Relaxed structures from a DFT study of AlEt3 adsorbed on Si(111), with one H on each top Si atom

They can include metastable forms and reference structures, such as a clean host or a free molecule. Learned potentials proposed many of the starting structures, and made any amorphous part.

A slab (AlC6H33Si54), relaxed in r2SCAN+rVV10 with the first 27 atoms held:
94
Lattice="11.531 0 0 -5.7655 9.9862 0 0 0 31" pbc="T T F"
H 1.922 1.11 5
H 5.766 1.11 5
H 9.609 1.11 5
H 0 4.438 5
H 3.844 4.438 5
H 7.687 4.438 5
H -1.922 7.767 5
H 1.922 7.767 5
H 5.766 7.767 5
Si 1.922 1.11 6.496
Si 5.766 1.11 6.496
Si 9.609 1.11 6.496
Si 0 4.438 6.496
Si 3.844 4.438 6.496
Si 7.687 4.438 6.496
Si -1.922 7.767 6.496
Si 1.922 7.767 6.496
Si 5.766 7.767 6.496
Si 0 0 7.28
Si 3.844 0 7.28
Si 7.687 0 7.28
Si -1.922 3.329 7.28
Si 1.922 3.329 7.28
Si 5.766 3.329 7.28
Si -3.844 6.657 7.28
Si 0 6.657 7.28
Si 3.844 6.657 7.28
Si 7.687 0.001 9.632
Si 11.529 0 9.626
Si -1.923 3.329 9.629
Si 1.924 3.331 9.626
Si 5.768 3.33 9.629
Si -3.843 6.655 9.629
Si 0 6.656 9.632
Si 3.845 6.657 9.632
Si -1.921 9.983 9.626
Si 0.003 2.221 10.405
Si 3.845 2.216 10.404
Si 7.687 2.219 10.422
Si -1.921 5.546 10.422
Si 1.924 5.548 10.421
Si 5.767 5.548 10.422
Si -3.846 8.877 10.405
Si 0.001 8.875 10.421
Si 3.843 8.876 10.421
Si 0.007 2.22 12.749
Si 3.843 2.212 12.749
Si -3.847 8.88 12.749
Si 7.688 2.22 12.775
Si -1.922 5.546 12.775
Si 1.927 5.534 12.777
Si 5.768 5.546 12.776
Si -0.012 8.88 12.777
Si 3.854 8.885 12.777
Si 1.923 1.109 13.521
Si 5.761 1.114 13.532
Si 9.621 1.123 13.526
Si 0 4.431 13.532
Si 3.852 4.421 13.526
Si 7.689 4.437 13.543
Si -1.938 7.768 13.526
Si 1.923 7.766 13.499
Si 5.774 7.768 13.532
H 1.923 1.109 15.016
H 5.732 1.12 15.026
H 9.659 1.146 15.016
H 0.008 4.402 15.026
H 3.854 4.377 15.016
H 7.689 4.437 15.039
H -1.976 7.789 15.016
H 1.923 7.766 15.013
H 5.795 7.79 15.027
H 7.636 0.879 16.462
H 2.249 5.316 16.484
H -0.742 6.171 16.471
H 4.635 6.259 16.466
H -0.361 8.708 16.488
H 3.881 9.272 16.483
Al 1.923 7.765 17.147
C 2.64 5.937 17.302
C -0.019 8.059 17.306
C 3.148 9.3 17.301
C 8.233 0.687 17.358
C 4.168 5.838 17.361
C -0.871 6.786 17.367
H 8.946 1.513 17.451
H 4.526 4.807 17.454
H -1.942 6.994 17.46
H 7.547 0.757 18.206
H 2.205 5.487 18.206
H -0.589 6.158 18.215
H 4.572 6.396 18.21
H -0.189 8.662 18.209
H 3.755 9.15 18.205

A slab (AlC6H33Si54), relaxed in r2SCAN+rVV10 with the first 27 atoms held:
94
Lattice="11.531 0 0 -5.7655 9.9862 0 0 0 31" pbc="T T F"
H 1.922 1.11 5
H 5.766 1.11 5
H 9.609 1.11 5
H 0 4.438 5
H 3.844 4.438 5
H 7.687 4.438 5
H -1.922 7.767 5
H 1.922 7.767 5
H 5.766 7.767 5
Si 1.922 1.11 6.496
Si 5.766 1.11 6.496
Si 9.609 1.11 6.496
Si 0 4.438 6.496
Si 3.844 4.438 6.496
Si 7.687 4.438 6.496
Si -1.922 7.767 6.496
Si 1.922 7.767 6.496
Si 5.766 7.767 6.496
Si 0 0 7.28
Si 3.844 0 7.28
Si 7.687 0 7.28
Si -1.922 3.329 7.28
Si 1.922 3.329 7.28
Si 5.766 3.329 7.28
Si -3.844 6.657 7.28
Si 0 6.657 7.28
Si 3.844 6.657 7.28
Si 7.686 0.001 9.632
Si 11.526 0.002 9.626
Si -1.923 3.329 9.628
Si 1.925 3.329 9.627
Si 5.766 3.331 9.629
Si -0.001 6.657 9.632
Si 3.845 6.659 9.632
Si 7.686 6.656 9.629
Si -1.921 9.985 9.627
Si 0.002 2.221 10.406
Si 3.846 2.216 10.412
Si 7.687 2.22 10.418
Si -1.922 5.546 10.419
Si 1.923 5.548 10.418
Si 5.766 5.548 10.423
Si -3.848 8.879 10.4
Si 0 8.876 10.422
Si 3.842 8.878 10.423
Si -3.851 8.883 12.743
Si 0.006 2.221 12.752
Si 3.846 2.213 12.76
Si 7.688 2.222 12.769
Si -1.924 5.546 12.772
Si 1.925 5.532 12.772
Si 5.766 5.549 12.778
Si -0.016 8.881 12.78
Si 3.852 8.889 12.781
Si 1.922 1.109 13.523
Si 5.768 1.114 13.539
Si 9.617 1.127 13.529
Si -0.001 4.433 13.531
Si 3.85 4.425 13.532
Si 7.688 4.438 13.54
Si -1.945 7.768 13.52
Si 1.92 7.763 13.493
Si 5.773 7.771 13.532
H 1.919 1.101 15.018
H 5.764 1.12 15.035
H 9.641 1.153 15.02
H 0.009 4.408 15.025
H 3.844 4.394 15.024
H 7.691 4.436 15.035
H 1.925 7.749 15.008
H -1.998 7.785 15.008
H 5.8 7.795 15.025
H -0.859 6.143 16.444
H 4.524 6.356 16.426
H -0.529 8.687 16.45
H 2.18 5.34 16.59
H 8.241 0.28 16.732
H 3.895 9.243 16.684
Al 1.788 7.817 17.09
C 2.949 9.403 17.216
C -0.982 6.756 17.341
C -0.16 8.047 17.262
C 2.572 6.027 17.352
C 4.103 5.986 17.365
H 4.503 4.979 17.519
H -2.056 6.94 17.456
H -0.669 6.135 18.184
H 4.514 6.62 18.156
H -0.329 8.647 18.168
H 2.182 5.626 18.298
C 3.241 9.743 18.689
H 9.649 0.637 18.796
H 3.745 8.919 19.202
H 2.323 9.952 19.245

A slab (AlC6H33Si54), relaxed in r2SCAN+rVV10 with the first 27 atoms held:
94
Lattice="11.531 0 0 -5.7655 9.9862 0 0 0 31" pbc="T T F"
H 1.922 1.11 5
H 5.766 1.11 5
H 9.609 1.11 5
H 0 4.438 5
H 3.844 4.438 5
H 7.687 4.438 5
H -1.922 7.767 5
H 1.922 7.767 5
H 5.766 7.767 5
Si 1.922 1.11 6.496
Si 5.766 1.11 6.496
Si 9.609 1.11 6.496
Si 0 4.438 6.496
Si 3.844 4.438 6.496
Si 7.687 4.438 6.496
Si -1.922 7.767 6.496
Si 1.922 7.767 6.496
Si 5.766 7.767 6.496
Si 0 0 7.28
Si 3.844 0 7.28
Si 7.687 0 7.28
Si -1.922 3.329 7.28
Si 1.922 3.329 7.28
Si 5.766 3.329 7.28
Si -3.844 6.657 7.28
Si 0 6.657 7.28
Si 3.844 6.657 7.28
Si -1.922 3.329 9.631
Si 1.925 3.33 9.625
Si 5.764 3.329 9.626
Si -3.842 6.656 9.63
Si -0.002 6.656 9.63
Si 3.844 6.666 9.629
Si -5.765 9.983 9.631
Si -1.921 9.984 9.63
Si 1.922 9.985 9.632
Si 0.005 2.218 10.406
Si 3.845 2.218 10.411
Si 7.685 2.219 10.413
Si -1.922 5.545 10.426
Si 1.925 5.55 10.408
Si 5.763 5.549 10.407
Si -3.842 8.873 10.419
Si 0 8.874 10.419
Si 3.844 8.882 10.435
Si 0.015 2.221 12.753
Si 3.845 2.217 12.759
Si 7.676 2.222 12.764
Si -1.922 5.542 12.784
Si 1.93 5.551 12.755
Si 5.757 5.55 12.753
Si -3.841 8.87 12.772
Si 0 8.871 12.772
Si 3.845 8.882 12.798
Si 1.93 1.104 13.527
Si 5.76 1.103 13.53
Si 9.614 1.137 13.513
Si 0.015 4.436 13.517
Si 3.844 4.435 13.524
Si 7.671 4.44 13.523
Si -1.92 7.762 13.543
Si 1.919 7.761 13.54
Si 5.77 7.76 13.538
H 1.942 1.109 15.021
H 5.741 1.106 15.024
H 9.627 1.214 15.012
H 0.054 4.415 15.009
H 3.844 4.438 15.02
H 7.628 4.434 15.016
H 1.905 7.728 15.034
H 5.784 7.727 15.032
H -1.918 7.769 15.039
H -1.967 5.013 16.186
H 2.509 9.843 16.307
H 5.282 9.852 16.279
H 7.315 2.235 16.411
H 0.512 2.212 16.554
C -0.057 0.229 17.218
C 7.794 0.273 17.197
C 7.898 1.799 17.235
Al 9.663 2.667 17.184
C -1.823 4.64 17.209
H 0.991 9.908 17.192
C -0.132 1.754 17.319
H 0.346 4.926 17.269
H -4.795 9.84 17.267
H -2.706 5.004 17.751
C -0.55 5.263 17.798
H -0.558 6.356 17.752
H 5.148 9.73 18.021
H 7.395 2.183 18.136
H 2.519 9.8 18.059
H 0.321 2.086 18.265
H -0.414 4.987 18.847

A slab (AlC6H33Si54), relaxed in r2SCAN+rVV10 with the first 27 atoms held:
94
Lattice="11.531 0 0 -5.7655 9.9862 0 0 0 31" pbc="T T F"
H 1.922 1.11 5
H 5.766 1.11 5
H 9.609 1.11 5
H 0 4.438 5
H 3.844 4.438 5
H 7.687 4.438 5
H -1.922 7.767 5
H 1.922 7.767 5
H 5.766 7.767 5
Si 1.922 1.11 6.496
Si 5.766 1.11 6.496
Si 9.609 1.11 6.496
Si 0 4.438 6.496
Si 3.844 4.438 6.496
Si 7.687 4.438 6.496
Si -1.922 7.767 6.496
Si 1.922 7.767 6.496
Si 5.766 7.767 6.496
Si 0 0 7.28
Si 3.844 0 7.28
Si 7.687 0 7.28
Si -1.922 3.329 7.28
Si 1.922 3.329 7.28
Si 5.766 3.329 7.28
Si -3.844 6.657 7.28
Si 0 6.657 7.28
Si 3.844 6.657 7.28
Si 7.69 0.003 9.63
Si -1.922 3.329 9.633
Si 1.923 3.327 9.628
Si 5.768 3.327 9.631
Si -3.842 6.655 9.63
Si -0.001 6.654 9.629
Si 3.84 6.659 9.627
Si -5.764 9.985 9.628
Si -1.917 9.983 9.624
Si 0.002 2.218 10.414
Si 3.846 2.214 10.409
Si 7.689 2.22 10.432
Si -1.921 5.546 10.428
Si 1.922 5.546 10.415
Si 5.761 5.549 10.41
Si -3.838 8.876 10.408
Si 0.006 8.873 10.41
Si 3.845 8.877 10.416
Si 0.005 2.216 12.764
Si 3.848 2.207 12.756
Si 7.688 2.217 12.792
Si -1.918 5.549 12.786
Si 1.922 5.545 12.766
Si 5.75 5.554 12.759
Si -3.832 8.877 12.755
Si 0.011 8.87 12.758
Si 3.846 8.877 12.767
Si 1.927 1.105 13.526
Si 5.764 1.096 13.532
Si 9.62 1.106 13.538
Si 0.007 4.43 13.535
Si 3.838 4.422 13.519
Si 7.67 4.451 13.518
Si -1.911 7.774 13.531
Si 1.929 7.763 13.535
Si 5.777 7.776 13.516
H 1.93 1.102 15.021
H 5.745 1.07 15.026
H 9.645 1.088 15.032
H 0.033 4.419 15.029
H 3.827 4.389 15.012
H 7.62 4.493 15.018
H -1.9 7.798 15.024
H 1.924 7.766 15.03
H 5.806 7.795 15.008
H 4.325 6.34 16.169
H 8.111 2.609 16.276
H -2.014 5.057 16.254
H 5.574 2.973 16.431
H -3.557 7.08 16.564
H 7.311 1.335 17.185
C 7.528 2.408 17.179
C 6.262 3.265 17.237
Al 6.395 5.227 17.166
C -2.119 5.589 17.203
C 4.71 6.253 17.194
C -3.48 6.279 17.314
H -1.283 6.293 17.267
H 5.553 8.27 17.304
H 3.946 5.661 17.715
C 4.809 7.653 17.816
H 3.86 8.196 17.779
H 8.189 2.608 18.026
H -1.978 4.846 17.992
H 5.698 3.032 18.153
H -3.546 6.819 18.271
H 5.112 7.607 18.865
